Relaxed point defects in ThSn2O6 (C2/m)

Each is one defect in a periodic cell, named by the atoms that it adds and removes. Nearby atoms may have rearranged, and its site needn't be the most stable one. Unless it was free, the lattice is the bulk crystal's, which may come from another functional.

Sn in place of one O atom (O47Sn17Th8, charge -2), loosely relaxed in r2SCAN:
72
Lattice="-10.478 0 0.1233 3.586 -7.9141 -6.3265 -3.586 -7.9141 6.3265" pbc="T T T"
O -0.224 -7.927 -5.58
Sn -3.896 -7.894 -5.331
O -2.617 -9.526 -4.494
O 2.25 -7.914 -4.46
O -2.594 -6.321 -4.499
O -0.095 -9.922 -3.663
Sn 0.44 -7.918 -3.678
O -0.082 -5.91 -3.665
Sn -5.209 -9.804 -3.588
Sn -5.222 -6.013 -3.581
O -1.484 -11.854 -2.591
O -1.492 -3.981 -2.613
Sn -2.001 -9.855 -2.546
O -1.326 -7.914 -2.462
Sn -2.002 -5.977 -2.546
Sn -7.128 -7.925 -2.259
Sn -7.232 -12.013 -2.197
Sn -7.238 -3.817 -2.196
O -6.743 -5.744 -1.956
O -6.739 -10.092 -1.928
O -3.85 -10.002 -1.809
O -3.851 -5.826 -1.807
O -9.213 -12.062 -1.658
O -9.116 -7.923 -1.737
O -9.218 -3.757 -1.658
O -1.218 -9.876 -0.683
O -1.217 -5.948 -0.683
O -1.689 -13.795 -0.63
O -1.646 -2.045 -0.647
O -6.187 -12.196 -0.476
O -6.203 -3.666 -0.466
O -6.377 -7.915 -0.306
Th -0.264 -11.901 0.046
Th -0.054 -7.914 -0.021
Th -4.668 -13.797 0.109
Th -5.207 -9.91 0.05
Th -5.207 -5.924 0.052
Th -0.253 -3.922 0.054
Th -4.705 -2.036 0.111
O -9.859 -13.855 0.737
O -9.428 -9.974 0.674
O -4.014 -7.914 0.702
O -9.416 -5.854 0.661
O -3.837 -11.76 0.769
O -3.85 -4.061 0.774
O -9.85 -1.964 0.757
O -6.609 -10.008 1.907
O -1.323 -7.931 1.928
O -6.605 -5.822 1.908
O -1.295 -11.884 2.138
O -1.296 -3.928 2.137
O -9.085 -7.914 2.448
Sn -8.587 -9.923 2.464
Sn -3.24 -7.915 2.54
Sn -8.588 -5.901 2.455
O -9.139 -11.878 2.7
Sn -3.21 -11.822 2.686
O -3.852 -9.868 2.657
O -3.849 -5.96 2.66
Sn -3.209 -4.006 2.687
O -9.136 -3.941 2.692
O -10.379 -5.991 3.649
Sn -5.677 -9.912 3.732
O -10.356 -9.833 3.696
Sn -5.68 -5.919 3.736
O -5.103 -7.914 3.782
Sn -10.8 -7.911 3.913
O -7.633 -6.006 4.245
O -7.623 -9.821 4.255
O -12.773 -7.913 4.497
O -9.626 -7.904 5.62
Th -3.942 -7.912 6.207

Sn in place of one O atom (O47Sn17Th8, charge -4), loosely relaxed in r2SCAN:
72
Lattice="-10.478 0 0.1233 3.586 -7.9141 -6.3265 -3.586 -7.9141 6.3265" pbc="T T T"
O -2.9 -9.856 -4.218
O -7.861 -7.936 -4.165
O -2.903 -5.984 -4.22
Sn 0.491 -7.915 -3.902
Sn -4.843 -9.882 -3.633
Sn -4.845 -5.949 -3.633
O -0.164 -9.917 -3.451
O -0.171 -5.913 -3.46
O -5.215 -7.916 -3.298
O -1.507 -11.99 -2.585
O -1.511 -3.845 -2.584
Sn -7.316 -11.807 -2.494
Sn -7.317 -4.025 -2.495
Sn -1.948 -9.951 -2.378
O -6.609 -9.902 -2.401
O -6.614 -5.932 -2.412
Sn -1.949 -5.882 -2.379
Sn -7.14 -7.917 -2.303
O -1.588 -7.916 -2.114
O -4.297 -13.198 -1.924
O -9.214 -11.944 -1.866
O -9.215 -3.886 -1.866
O -4.313 -2.632 -1.919
O -3.91 -10.071 -1.796
O -9.108 -7.906 -1.822
O -3.912 -5.757 -1.796
O -0.755 -13.737 -0.692
O -0.749 -2.091 -0.692
O -6.7 -11.774 -0.542
O -1.123 -10.059 -0.55
O -1.123 -5.776 -0.549
O -6.703 -4.07 -0.542
O -6.44 -7.915 -0.442
Th -5.647 -13.719 -0.067
Th -0.085 -7.915 -0.143
Th -5.655 -2.116 -0.069
Th -10.306 -11.899 0.182
Th -5.229 -9.898 0.17
Th -5.228 -5.932 0.173
Th -10.306 -3.931 0.18
O -4.044 -7.914 0.525
O -4.325 -12.025 0.731
O -4.331 -3.798 0.739
O -9.067 -13.983 0.802
O -9.311 -9.755 0.787
O -9.303 -6.072 0.782
O -9.055 -1.845 0.798
O -1.39 -12.05 1.889
O -1.242 -7.919 1.853
O -1.388 -3.783 1.889
O -6.586 -9.859 2.057
O -3.637 -9.907 2.139
O -6.577 -5.99 2.071
O -3.624 -5.917 2.126
Sn -3.228 -7.912 2.394
O -9.181 -11.917 2.456
Sn -3.357 -11.86 2.513
Sn -3.353 -3.967 2.513
O -9.183 -3.914 2.456
Sn -8.52 -9.921 2.603
Sn -8.517 -5.91 2.601
O -8.955 -7.915 2.952
O -4.824 -7.902 3.639
O -10.412 -9.94 3.824
Sn -10.848 -7.915 3.849
O -10.405 -5.89 3.824
Sn -5.823 -9.824 4.147
Sn -5.824 -6.005 4.157
O -12.754 -7.906 4.381
O -10.209 -7.913 5.77
Sn -6.806 -7.921 5.976
Th -13.967 -7.919 6.383

Sn in place of one O atom (O47Sn17Th8, charge +3, atomic moments summing to 0.8 μB), loosely relaxed in r2SCAN:
72
Lattice="-10.478 0 0.1233 3.586 -7.9141 -6.3265 -3.586 -7.9141 6.3265" pbc="T T T"
Th -6.492 -7.914 -6.047
O 2.337 -7.912 -4.422
O -2.98 -9.947 -4.27
O -2.98 -5.889 -4.272
O -0.317 -9.911 -3.769
O -0.316 -5.926 -3.779
Sn -4.906 -9.943 -3.666
O -5.407 -7.915 -3.732
Sn 0.327 -7.919 -3.722
Sn -4.905 -5.887 -3.665
O -6.67 -9.875 -2.482
O -6.67 -5.956 -2.48
O -1.393 -11.899 -2.37
Sn -7.282 -11.841 -2.442
Sn -2.003 -9.899 -2.424
Sn -7.237 -7.915 -2.422
O -1.453 -7.917 -2.442
Sn -2.002 -5.936 -2.427
Sn -7.282 -3.99 -2.442
O -1.392 -3.936 -2.373
O -9.204 -11.844 -1.845
O -3.94 -9.919 -1.847
O -9.166 -7.915 -1.814
O -3.939 -5.91 -1.847
O -9.204 -3.989 -1.846
O -1.319 -14.259 -0.639
O -6.514 -11.789 -0.572
O -1.159 -9.892 -0.602
O -6.415 -7.917 -0.582
O -1.158 -5.943 -0.605
O -6.513 -4.041 -0.574
O -1.323 -1.578 -0.637
Th -5.485 -13.648 0.042
Th 0.001 -11.806 -0.002
Th -0.024 -7.916 0.025
Th -0.001 -4.026 -0.002
Th -5.486 -2.181 0.046
Th -5.257 -9.843 0.073
Th -5.255 -5.988 0.073
O -4.172 -11.866 0.704
O -4.06 -7.914 0.68
O -4.172 -3.961 0.704
O -9.243 -13.737 0.77
O -9.372 -9.913 0.821
O -9.374 -5.915 0.82
O -9.243 -2.091 0.769
O -1.33 -11.905 1.911
O -1.331 -3.93 1.912
O -6.599 -10.05 2.004
O -1.298 -7.917 1.986
O -6.598 -5.786 2.002
Sn -3.267 -11.893 2.512
Sn -3.249 -7.916 2.519
Sn -3.268 -3.941 2.513
Sn -8.508 -9.889 2.641
O -3.801 -9.909 2.577
Sn -8.508 -5.94 2.639
O -3.802 -5.923 2.576
O -9.078 -11.845 2.733
O -9.071 -7.914 2.676
O -9.08 -3.984 2.73
O -5.201 -7.917 3.494
Sn -5.557 -9.923 3.76
Sn -5.559 -5.91 3.76
Sn -10.802 -7.915 3.944
O -10.267 -9.906 3.98
O -10.268 -5.924 3.981
O -7.493 -9.782 4.503
O -12.762 -7.914 4.505
O -7.495 -6.035 4.498
O -9.908 -7.917 5.817
Sn -6.419 -7.92 5.929

Sn in place of one O atom (O47Sn17Th8, charge +1, atomic moments summing to 0.9 μB), loosely relaxed in r2SCAN:
72
Lattice="-10.478 0 0.1233 3.586 -7.9141 -6.3265 -3.586 -7.9141 6.3265" pbc="T T T"
O -0.443 -7.911 -5.749
O -2.979 -10.079 -4.306
O 2.324 -7.915 -4.345
O -2.983 -5.759 -4.308
O -0.205 -9.922 -3.902
Sn 0.31 -7.913 -3.899
O -0.206 -5.906 -3.9
Sn -4.941 -9.647 -3.816
Sn -4.947 -6.19 -3.824
O -1.55 -7.914 -2.852
O -1.402 -11.902 -2.57
Sn -1.906 -9.952 -2.584
Sn -1.909 -5.877 -2.585
O -1.407 -3.927 -2.578
Sn -7.255 -11.857 -2.505
Sn -7.258 -3.969 -2.504
O -6.773 -9.849 -2.301
Sn -7.395 -7.912 -2.318
O -6.787 -5.974 -2.282
O -9.185 -11.893 -1.934
O -9.337 -7.913 -1.881
O -9.189 -3.919 -1.933
O -3.735 -9.578 -1.597
O -3.733 -6.249 -1.593
O -0.897 -9.906 -0.839
O -0.892 -5.922 -0.843
O -1.244 -13.809 -0.639
O -6.52 -11.95 -0.618
Sn -2.842 -7.913 -0.554
O -6.521 -3.874 -0.616
O -1.242 -2.026 -0.642
O -6.633 -7.919 -0.47
Th -10.417 -11.91 0.047
Th -5.536 -9.997 0.023
Th -5.541 -5.831 0.019
Th -5.267 -13.854 0.055
Th -10.415 -3.918 0.05
Th -5.263 -1.974 0.056
Th -10.28 -7.913 0.221
O -9.367 -13.939 0.641
O -4.203 -11.803 0.658
O -4.203 -4.026 0.66
O -9.373 -1.882 0.655
O -9.223 -9.958 0.762
O -4.383 -7.909 0.833
O -9.218 -5.867 0.764
O -1.313 -11.847 1.842
O -1.311 -3.991 1.841
O -6.589 -9.918 2.042
O -1.351 -7.912 1.959
O -6.585 -5.915 2.043
Sn -3.253 -11.819 2.432
Sn -3.251 -4.01 2.433
Sn -8.526 -9.97 2.635
O -3.833 -9.861 2.586
O -9.058 -7.914 2.599
Sn -3.291 -7.915 2.62
O -3.826 -5.967 2.601
Sn -8.523 -5.861 2.638
O -9.064 -12.001 2.685
O -9.059 -3.829 2.687
O -10.281 -9.899 3.81
Sn -5.614 -9.908 3.849
O -10.279 -5.93 3.813
Sn -10.828 -7.915 3.905
O -5.056 -7.916 3.878
Sn -5.612 -5.922 3.851
O -7.554 -9.948 4.45
O -12.764 -7.919 4.524
O -7.552 -5.879 4.452
O -9.993 -7.917 5.735
Th -3.746 -7.913 6.217

Sn in place of one O atom (O47Sn17Th8, charge +5, atomic moments summing to 0.7 μB), loosely relaxed in r2SCAN:
72
Lattice="-10.478 0 0.1233 3.586 -7.9141 -6.3265 -3.586 -7.9141 6.3265" pbc="T T T"
O 1.975 -7.463 -4.82
O -2.993 -9.867 -4.286
O -2.968 -5.963 -4.201
O -0.157 -5.964 -3.966
O -0.355 -9.979 -3.909
Sn 0.194 -8.041 -3.807
O -5.612 -7.939 -3.795
Sn -4.922 -9.918 -3.725
Sn -4.963 -5.976 -3.715
O -6.786 -9.889 -2.691
O -1.515 -11.932 -2.642
O -6.774 -5.982 -2.583
Sn -7.278 -11.845 -2.512
Sn -7.278 -4.029 -2.455
O -1.49 -3.995 -2.452
Sn -2.049 -9.977 -2.441
Sn -7.245 -7.94 -2.398
O -1.461 -7.943 -2.441
Sn -2.133 -5.975 -2.352
O -9.175 -8.05 -1.992
O -9.205 -11.852 -1.929
O -4.004 -9.922 -1.859
O -9.184 -3.91 -1.882
O -4.082 -6 -1.848
O -3.56 -14.087 -1.033
O -1.042 -10.006 -0.693
O -0.93 -13.704 -0.63
O -6.572 -11.756 -0.591
O -6.416 -7.981 -0.587
O -1.194 -5.965 -0.623
O -6.515 -4.095 -0.582
O -1.082 -1.995 -0.604
Th -0.063 -7.949 -0.084
Th -5.738 -13.754 0.022
Th -0.022 -3.991 -0.019
Th -10.096 -11.758 0.13
Th -5.232 -9.867 0.13
Th -5.308 -6.018 0.141
Th -5.418 -2.214 0.051
Th -10.261 -0.105 0.104
O -9.007 -13.863 0.647
O -4.167 -4.068 0.635
Sn -2.463 -13.648 0.67
O -4.026 -11.976 0.685
O -4.084 -7.939 0.707
O -9.338 -6.015 0.664
O -9.227 -2.063 0.722
O -9.236 -9.767 0.822
O -1.484 -12.146 1.766
O -1.248 -7.954 1.941
O -1.349 -4.079 1.881
O -6.527 -9.915 2.103
O -6.675 -6.042 2.231
Sn -3.201 -7.914 2.526
Sn -8.622 -5.976 2.485
O -3.879 -5.99 2.545
Sn -3.307 -4.024 2.458
O -9.136 -11.886 2.581
Sn -3.41 -11.781 2.65
O -3.885 -9.854 2.569
Sn -8.457 -9.898 2.679
O -9.057 -4.008 2.676
O -8.981 -7.921 2.844
O -10.274 -9.977 3.887
Sn -10.771 -7.982 3.917
O -4.924 -7.91 3.944
Sn -5.554 -5.984 3.9
Sn -5.614 -9.849 3.961
O -10.193 -5.933 3.968
O -12.696 -7.908 4.476
O -7.552 -9.924 4.55
O -9.917 -7.979 5.792

Sn in place of one O atom (O47Sn17Th8, charge -1, atomic moments summing to 0.8 μB), loosely relaxed in r2SCAN:
72
Lattice="-10.478 0 0.1233 3.586 -7.9141 -6.3265 -3.586 -7.9141 6.3265" pbc="T T T"
O -0.155 -7.925 -5.593
Sn -3.861 -7.898 -5.323
O -2.636 -9.544 -4.494
O -2.613 -6.297 -4.499
O 2.335 -7.921 -4.314
O -0.097 -9.919 -3.673
Sn 0.443 -7.918 -3.666
O -0.083 -5.913 -3.675
Sn -5.226 -9.806 -3.608
Sn -5.236 -6.012 -3.604
O -1.479 -11.855 -2.586
O -1.484 -3.98 -2.604
Sn -2.003 -9.858 -2.545
O -1.33 -7.914 -2.475
Sn -2.002 -5.973 -2.545
Sn -7.234 -11.992 -2.209
Sn -7.161 -7.921 -2.249
Sn -7.238 -3.838 -2.208
O -6.788 -10.032 -1.992
O -6.791 -5.803 -2.013
O -3.872 -9.993 -1.851
O -3.871 -5.833 -1.846
O -9.207 -12.048 -1.657
O -9.118 -7.921 -1.714
O -9.21 -3.774 -1.657
O -1.24 -9.873 -0.678
O -1.237 -5.953 -0.677
O -1.686 -13.805 -0.629
O -1.65 -2.035 -0.642
O -6.155 -12.131 -0.508
O -6.169 -3.722 -0.499
O -6.342 -7.915 -0.379
Th -0.266 -11.898 0.036
Th -0.075 -7.914 -0.005
Th -0.255 -3.926 0.044
Th -4.666 -13.785 0.108
Th -5.181 -9.913 0.052
Th -5.18 -5.922 0.054
Th -4.699 -2.046 0.107
O -9.86 -13.87 0.73
O -9.447 -9.973 0.687
O -4.027 -7.915 0.723
O -9.436 -5.855 0.676
O -9.847 -1.952 0.744
O -3.829 -11.764 0.768
O -3.842 -4.056 0.771
O -6.609 -9.99 1.901
O -1.336 -7.929 1.948
O -6.606 -5.843 1.901
O -1.29 -11.882 2.13
O -1.293 -3.933 2.128
Sn -8.589 -9.924 2.469
O -9.096 -7.914 2.463
Sn -8.59 -5.9 2.461
Sn -3.247 -7.915 2.567
O -9.133 -11.892 2.704
Sn -3.204 -11.823 2.688
O -3.85 -9.871 2.657
O -3.848 -5.958 2.657
Sn -3.204 -4.005 2.688
O -9.132 -3.928 2.693
Sn -5.676 -9.913 3.729
O -10.344 -9.84 3.727
O -10.364 -5.985 3.685
Sn -5.68 -5.919 3.731
O -5.097 -7.914 3.793
Sn -10.803 -7.912 3.91
O -7.62 -9.822 4.26
O -7.63 -6.001 4.251
O -12.772 -7.912 4.533
O -9.654 -7.905 5.653
Th -3.97 -7.914 6.211

Sn in place of one O atom (O47Sn17Th8, charge -3, atomic moments summing to 0.7 μB), loosely relaxed in r2SCAN:
72
Lattice="-10.478 0 0.1233 3.586 -7.9141 -6.3265 -3.586 -7.9141 6.3265" pbc="T T T"
O -2.904 -9.866 -4.218
O -7.856 -7.931 -4.19
O -2.903 -5.974 -4.215
Sn 0.518 -7.913 -3.905
Sn -4.845 -9.889 -3.632
Sn -4.845 -5.944 -3.631
O -0.178 -9.9 -3.477
O -0.179 -5.929 -3.473
O -5.22 -7.917 -3.335
O -1.505 -11.991 -2.564
O -1.507 -3.839 -2.559
Sn -7.325 -11.802 -2.506
Sn -7.324 -4.031 -2.507
O -6.613 -9.899 -2.423
Sn -1.951 -9.945 -2.379
O -6.619 -5.935 -2.435
Sn -1.953 -5.886 -2.376
Sn -7.132 -7.917 -2.321
O -1.552 -7.916 -2.158
O -4.26 -13.235 -1.92
O -9.222 -11.928 -1.872
O -9.106 -7.909 -1.851
O -9.221 -3.897 -1.872
O -4.256 -2.596 -1.92
O -3.911 -10.061 -1.791
O -3.915 -5.767 -1.79
O -0.76 -13.759 -0.694
O -0.764 -2.068 -0.695
O -6.701 -11.752 -0.556
O -1.112 -10.045 -0.556
O -1.115 -5.789 -0.553
O -6.695 -4.088 -0.559
O -6.44 -7.915 -0.454
Th -5.688 -13.703 -0.067
Th -0.07 -7.915 -0.143
Th -5.682 -2.131 -0.068
Th -10.313 -11.894 0.175
Th -5.232 -9.89 0.175
Th -5.232 -5.943 0.179
Th -10.315 -3.936 0.174
O -4.044 -7.916 0.535
O -4.35 -12.017 0.743
O -4.349 -3.81 0.745
O -9.05 -13.967 0.791
O -9.29 -9.76 0.784
O -9.288 -6.067 0.781
O -9.052 -1.864 0.79
O -1.398 -12.04 1.878
O -1.241 -7.921 1.853
O -1.397 -3.791 1.879
O -6.559 -9.81 2.12
O -6.558 -6.026 2.123
O -3.66 -9.906 2.171
O -3.652 -5.923 2.164
Sn -3.232 -7.915 2.402
O -9.176 -11.911 2.464
Sn -3.363 -11.866 2.511
Sn -3.362 -3.964 2.511
O -9.18 -3.92 2.464
Sn -8.514 -9.92 2.606
Sn -8.515 -5.911 2.605
O -8.952 -7.916 2.954
O -4.84 -7.912 3.658
O -10.394 -9.947 3.831
Sn -10.843 -7.916 3.844
O -10.397 -5.886 3.828
Sn -5.809 -9.815 4.161
Sn -5.811 -6.012 4.168
O -12.752 -7.912 4.379
O -10.234 -7.917 5.774
Sn -6.888 -7.915 5.988
Th -13.917 -7.916 6.391

Sn in place of one Th atom (O48Sn17Th7, charge -2), loosely relaxed in r2SCAN:
72
Lattice="-10.478 0 0.1233 3.586 -7.9141 -6.3265 -3.586 -7.9141 6.3265" pbc="T T T"
O -0.516 -7.913 -5.606
O -2.942 -9.858 -4.31
O 2.315 -7.917 -4.319
O -2.944 -5.972 -4.309
O -0.205 -9.885 -3.757
Sn 0.383 -7.914 -3.796
O -0.206 -5.943 -3.758
Sn -4.898 -9.888 -3.723
Sn -4.899 -5.944 -3.723
O -5.354 -7.916 -3.471
O -1.442 -11.861 -2.605
O -1.44 -3.968 -2.596
Sn -1.975 -9.891 -2.479
O -1.407 -7.914 -2.519
Sn -1.977 -5.938 -2.478
Sn -7.228 -11.876 -2.395
O -6.657 -9.904 -2.402
Sn -7.211 -7.914 -2.396
O -6.656 -5.926 -2.406
Sn -7.226 -3.954 -2.397
O -3.913 -9.945 -1.873
O -3.915 -5.882 -1.874
O -9.179 -11.863 -1.838
O -9.167 -7.911 -1.784
O -9.177 -3.968 -1.838
O -1.218 -13.745 -0.667
O -1.139 -9.907 -0.657
O -1.143 -5.928 -0.655
O -1.214 -2.074 -0.667
O -6.402 -11.889 -0.558
O -6.399 -3.945 -0.56
O -6.413 -7.916 -0.538
Th 0 -7.915 0.001
Th 0 -3.895 -0.002
Th -5.237 -13.861 0.063
Th -10.475 -11.932 0.127
Th -5.238 -9.899 0.061
Th -5.238 -5.93 0.061
Th -5.238 -1.969 0.062
O -4.076 -11.883 0.683
O -4.065 -7.914 0.663
O -4.074 -3.941 0.682
O -9.268 -13.763 0.792
O -9.332 -9.899 0.776
O -9.336 -5.922 0.779
O -9.26 -2.081 0.79
O -1.309 -7.917 1.907
O -1.3 -11.861 1.961
O -6.561 -9.943 1.997
O -6.562 -5.886 1.996
O -1.297 -3.968 1.962
Sn -3.249 -11.875 2.52
O -3.82 -9.903 2.53
Sn -3.264 -7.915 2.52
O -3.819 -5.925 2.526
Sn -3.249 -3.953 2.518
Sn -8.501 -9.891 2.599
O -9.069 -7.914 2.64
Sn -8.501 -5.938 2.6
O -9.037 -11.862 2.714
O -9.035 -3.968 2.727
O -5.119 -7.913 3.601
Sn -5.576 -9.886 3.847
Sn -5.577 -5.941 3.846
O -10.27 -9.887 3.879
Sn -10.859 -7.916 3.918
O -10.271 -5.944 3.88
O -7.533 -9.859 4.43
O -12.79 -7.911 4.444
O -7.534 -5.971 4.431
O -9.958 -7.917 5.727
Sn -3.587 -7.911 6.326

Sn in place of one Th atom (O48Sn17Th7, charge -1, atomic moments summing to 0.9 μB), loosely relaxed in r2SCAN:
72
Lattice="-10.478 0 0.1233 3.586 -7.9141 -6.3265 -3.586 -7.9141 6.3265" pbc="T T T"
O -0.508 -7.913 -5.605
O 2.374 -7.919 -4.4
O -2.942 -9.891 -4.301
O -2.942 -5.939 -4.3
Sn 0.402 -7.914 -3.813
Sn -4.896 -9.871 -3.715
O -0.211 -9.891 -3.726
Sn -4.895 -5.961 -3.717
O -0.211 -5.937 -3.726
O -5.294 -7.916 -3.361
O -1.401 -11.889 -2.468
Sn -1.972 -9.898 -2.455
O -1.404 -7.915 -2.486
Sn -1.973 -5.93 -2.454
O -1.399 -3.938 -2.46
Sn -7.225 -11.871 -2.417
O -6.654 -9.906 -2.404
Sn -7.195 -7.915 -2.4
O -6.654 -5.925 -2.406
Sn -7.223 -3.96 -2.418
O -3.911 -10.002 -1.868
O -3.912 -5.827 -1.869
O -9.165 -11.899 -1.819
O -9.153 -7.913 -1.831
O -9.163 -3.929 -1.819
O -1.104 -13.984 -0.696
O -1.1 -1.833 -0.697
O -6.391 -11.899 -0.584
O -1.133 -9.924 -0.628
O -1.132 -5.911 -0.627
O -6.39 -3.934 -0.584
O -6.427 -7.916 -0.523
Th 0.001 -3.88 -0.002
Sn 0.001 -0.001 0
Th -5.238 -13.853 0.062
Th -10.476 -11.949 0.125
Th -5.238 -9.896 0.062
Th -10.477 -7.915 0.124
Th -5.238 -5.933 0.061
Th -5.239 -1.976 0.06
O -4.049 -7.913 0.646
O -4.087 -11.896 0.707
O -9.344 -9.918 0.749
O -4.086 -3.929 0.707
O -9.377 -13.997 0.82
O -9.344 -5.905 0.751
O -9.373 -1.844 0.82
O -1.314 -11.9 1.942
O -1.312 -3.93 1.942
O -6.564 -10.002 1.992
O -1.323 -7.916 1.955
O -6.565 -5.827 1.991
Sn -3.253 -11.869 2.541
O -3.822 -9.904 2.529
Sn -3.282 -7.914 2.523
O -3.822 -5.923 2.528
Sn -3.252 -3.958 2.54
O -9.077 -11.891 2.582
Sn -8.504 -9.899 2.577
O -9.072 -7.914 2.609
Sn -8.504 -5.931 2.578
O -9.076 -3.94 2.591
O -5.182 -7.913 3.485
O -10.266 -9.893 3.848
Sn -5.581 -9.868 3.84
Sn -5.581 -5.958 3.838
O -10.265 -5.938 3.849
Sn -10.877 -7.915 3.937
O -7.534 -9.89 4.423
O -7.534 -5.938 4.424
O -12.85 -7.911 4.523
O -9.968 -7.916 5.729

One O vacancy (O101Sn34Th17, charge +2), loosely relaxed in r2SCAN:
152
Lattice="12.1309 1.9785 6.1416 1.9331 -5.9356 -12.5914 8.825 9.8926 -6.3882" pbc="T T T"
O 12.163 3.953 -16.467
O 10.975 1.971 -15.224
Sn 10.415 3.953 -15.18
O 8.474 0.013 -14.584
O 16.529 5.925 -13.48
O 11.253 3.958 -13.353
O 5.936 -1.902 -13.282
O 11.263 -0.006 -13.349
Th 7.164 0.09 -12.652
Th 12.391 1.977 -12.705
Th 17.645 3.959 -12.695
Th 12.393 5.937 -12.714
O 13.549 3.969 -12.056
O 18.784 5.933 -12.107
O 3.101 -3.968 -11.962
O 8.292 -1.942 -12.043
O 8.322 2.003 -12.006
O 21.577 5.93 -10.881
O 11.11 -2.017 -10.788
O 11.087 1.974 -10.761
O 16.317 3.974 -10.806
O 11.095 5.937 -10.769
O 5.839 -3.984 -10.717
O 5.863 -0.008 -10.71
O 19.052 3.967 -10.259
Sn 19.638 5.943 -10.285
Sn 9.17 -2.007 -10.236
Sn 14.383 -0.004 -10.248
Sn 9.148 1.975 -10.17
O 13.816 1.97 -10.196
Sn 14.371 3.949 -10.223
Sn 9.154 5.922 -10.179
Sn 3.888 -3.964 -10.112
O 3.357 -1.985 -10.066
O 8.607 -0.015 -10.149
O 8.58 3.952 -10.138
O 13.823 5.939 -10.143
O 7.417 -2.041 -9.026
O 12.61 -0.025 -8.984
Sn 17.279 0.042 -9.011
O 17.866 2.006 -9.022
O 12.616 3.933 -8.958
Sn 17.293 3.981 -8.965
O 17.876 5.949 -9.008
Sn 17.314 7.924 -8.967
Sn 6.795 -3.971 -8.88
Sn 12.069 -2.005 -8.932
Sn 6.847 -0.031 -8.886
O 7.377 1.965 -8.915
Sn 12.053 1.951 -8.924
Sn 6.826 3.953 -8.867
Sn 12.041 5.9 -8.937
O 12.642 7.893 -8.856
O 2.148 -3.955 -8.834
O 20.606 5.938 -8.453
O 10.107 -2.097 -8.384
O 15.35 0.006 -8.412
O 15.35 3.949 -8.387
O 4.878 -3.972 -8.278
O 4.908 -0.033 -8.269
O 10.111 1.968 -8.327
O 10.113 5.914 -8.338
O 15.367 7.916 -8.345
O 12.89 -1.996 -7.09
O 7.69 -0.056 -7.07
O 12.897 1.932 -7.097
O 18.132 3.993 -7.139
O 12.826 5.86 -7.069
O 18.147 7.951 -7.132
O 2.435 -1.967 -6.969
O 7.651 3.945 -7.033
Th 14.052 -0.036 -6.45
Th 19.307 5.972 -6.516
Th 13.929 7.718 -6.507
Th 8.847 -1.99 -6.378
Th 8.807 1.968 -6.379
Th 14.052 3.86 -6.45
Th 8.835 5.915 -6.365
Th 8.827 9.878 -6.373
Th 3.581 0.004 -6.325
O 20.474 7.929 -5.873
O 15.208 1.947 -5.795
O 15.182 5.898 -5.843
O 10.008 7.904 -5.758
O 9.967 -0.005 -5.744
O 9.964 3.932 -5.736
O 4.711 -1.967 -5.633
O 4.73 1.974 -5.636
O 17.992 5.953 -4.581
O 12.757 -0.003 -4.497
O 12.759 3.95 -4.513
O 12.737 7.935 -4.511
O 17.979 9.906 -4.531
O 7.515 -1.992 -4.419
O 7.516 1.975 -4.405
O 7.514 5.922 -4.422
O 2.338 0.014 -4.33
O 15.461 8.054 -4.223
Sn 16.055 1.973 -3.966
Sn 16.056 5.961 -4.036
O 20.756 9.896 -3.992
O 10.246 -1.974 -3.865
Sn 10.813 0.001 -3.915
O 10.252 1.974 -3.859
Sn 10.817 3.948 -3.911
O 15.51 3.965 -3.948
O 10.241 5.925 -3.876
Sn 10.782 7.908 -3.91
Sn 5.58 -1.981 -3.821
Sn 5.584 1.985 -3.812
O 5.005 3.959 -3.762
Sn 5.577 5.947 -3.825
O 5.033 0.003 -3.726
Sn 16.141 9.895 -3.749
O 14.31 5.994 -2.823
O 19.526 7.911 -2.778
Sn 13.729 0.011 -2.659
O 14.302 1.992 -2.698
Sn 13.749 3.98 -2.69
Sn 13.687 7.925 -2.674
O 14.308 9.892 -2.717
Sn 19.047 9.892 -2.7
O 9.052 0.002 -2.628
Sn 8.499 1.977 -2.573
O 9.067 3.949 -2.618
Sn 8.487 5.922 -2.581
Sn 3.312 0.003 -2.47
O 3.821 2.006 -2.471
O 16.997 6.03 -2.181
O 11.787 0.007 -2.072
O 11.812 3.983 -2.082
O 11.768 7.928 -2.076
O 17.112 9.901 -2.013
O 1.372 0 -1.906
O 6.551 1.985 -1.948
O 14.604 4.008 -0.874
O 14.607 7.922 -0.893
O 19.836 9.874 -0.866
O 4.352 0.003 -0.661
O 9.344 1.965 -0.744
Th 15.746 5.944 -0.185
Th 10.524 0.02 -0.119
Th 5.106 2.178 -0.119
Th 10.51 3.954 -0.132
O 11.684 1.979 0.53
O 11.632 5.937 0.512
O 16.851 7.913 0.498
O 14.402 5.943 1.745
O 6.629 1.838 2.161
Sn 12.521 1.988 2.368
O 11.912 3.95 2.398
O 10.758 1.969 3.644
